Relaxed structures: Fm-3m Au(100) on Ccce AuSn4(010)

5 cells of Au(100) on 1 of AuSn4(010), with [031] along [001]; the film is strained by +0.5% and +0.2% in the plane and −0.6% along its normal. The learned potential PET-MAD placed the film on the substrate, for up to three pairs of terminations. DFT then relaxed up to 6 Å on each side of the interface, with the rest of the substrate held and the rest of the film rigid, and the same atoms of each slab alone.

The strained slab of Fm-3m Au(100) alone (Au30), relaxed in r2SCAN+rVV10:
30
Lattice="6.5157 0 0 0 6.5326 0 0 0 24" pbc="T T F"
Au 2.513 0.142 6.958
Au 6.422 1.45 6.958
Au 3.817 2.756 6.958
Au 1.21 4.062 6.958
Au 5.118 5.37 6.958
Au 4.466 0.799 8.957
Au 1.86 2.104 8.956
Au 5.769 3.412 8.957
Au 3.163 4.717 8.957
Au 0.556 6.024 8.956
Au 2.51 0.148 10.99
Au 6.42 1.455 10.991
Au 3.813 2.762 10.991
Au 1.207 4.068 10.991
Au 5.116 5.375 10.991
Au 4.463 0.806 13.022
Au 1.857 2.113 13.022
Au 5.767 3.419 13.022
Au 3.16 4.726 13.022
Au 0.554 6.032 13.022
Au 2.504 0.161 15.075
Au 6.413 1.467 15.075
Au 3.807 2.774 15.075
Au 1.2 4.08 15.075
Au 5.11 5.387 15.075
Au 4.459 0.813 17.097
Au 1.853 2.119 17.097
Au 5.762 3.426 17.097
Au 3.156 4.733 17.097
Au 0.549 6.039 17.097
